Relaxed structures: P63/mmc Ta4AlC3(0001) on P63/mmc Mg(0001)

1 cell of Ta4AlC3(0001) on 1 of Mg(0001), with [2-1-10] along [11-20]; the film is strained by +0.8% and +0.8% in the plane and −0.6% along its normal. The learned potential PET-MAD placed the film on the substrate, for up to three pairs of terminations. DFT then relaxed up to 6 Å on each side of the interface, with the rest of the substrate held and the rest of the film rigid, and the same atoms of each slab alone.

The interface (1 Al, 3 C, 5 Mg and 4 Ta atoms), relaxed in r2SCAN+rVV10:
13
Lattice="3.1418 0 0 -1.5709 2.7208 0 0 0 35.84" pbc="T T F"
Mg 1.571 0.907 6.682
Mg 0.001 1.813 9.299
Mg 1.571 0.907 11.896
Mg 0.007 1.81 14.451
Mg 1.585 0.9 17.024
Ta 0.015 1.807 19.467
C -1.56 2.716 20.63
Ta 1.572 0.908 21.91
C 0.013 1.807 23.247
Ta -1.556 2.713 24.557
C 1.584 0.901 25.837
Ta 0.012 1.811 27.017
Al -1.554 2.71 29.2

The strained slab of P63/mmc Ta4AlC3(0001) alone (1 Al, 3 C and 4 Ta atoms), relaxed in r2SCAN+rVV10:
8
Lattice="3.1418 0 0 -1.5709 2.7208 0 0 0 23.04" pbc="T T F"
Ta -0.003 1.817 6.657
C -1.565 2.719 7.805
Ta 1.58 0.903 9.097
C 0.01 1.809 10.436
Ta -1.557 2.714 11.745
C 1.584 0.902 13.025
Ta 0.011 1.811 14.205
Al -1.554 2.711 16.388

The interface (1 Al, 3 C, 5 Mg and 4 Ta atoms), relaxed in r2SCAN+rVV10:
13
Lattice="3.1418 0 0 -1.5709 2.7208 0 0 0 35.84" pbc="T T F"
Mg 1.571 0.907 6.74
Mg 0.001 1.813 9.356
Mg 1.571 0.907 11.953
Mg 0.02 1.801 14.523
Mg 1.587 0.894 17.102
Al 0.013 1.801 19.445
Ta 1.59 0.89 21.638
C -1.553 2.704 22.843
Ta 0.024 1.794 24.111
C 1.591 0.889 25.433
Ta -1.549 2.706 26.75
C 0.02 1.8 28.025
Ta 1.59 0.893 29.215

The strained slab of P63/mmc Ta4AlC3(0001) alone (1 Al, 3 C and 4 Ta atoms), relaxed in r2SCAN+rVV10:
8
Lattice="3.1418 0 0 -1.5709 2.7208 0 0 0 23.04" pbc="T T F"
Al 0.016 1.799 6.592
Ta 1.582 0.896 8.813
C -1.563 2.711 10.015
Ta 0.015 1.8 11.282
C 1.582 0.895 12.606
Ta -1.558 2.712 13.924
C 0.011 1.806 15.198
Ta 1.581 0.899 16.388
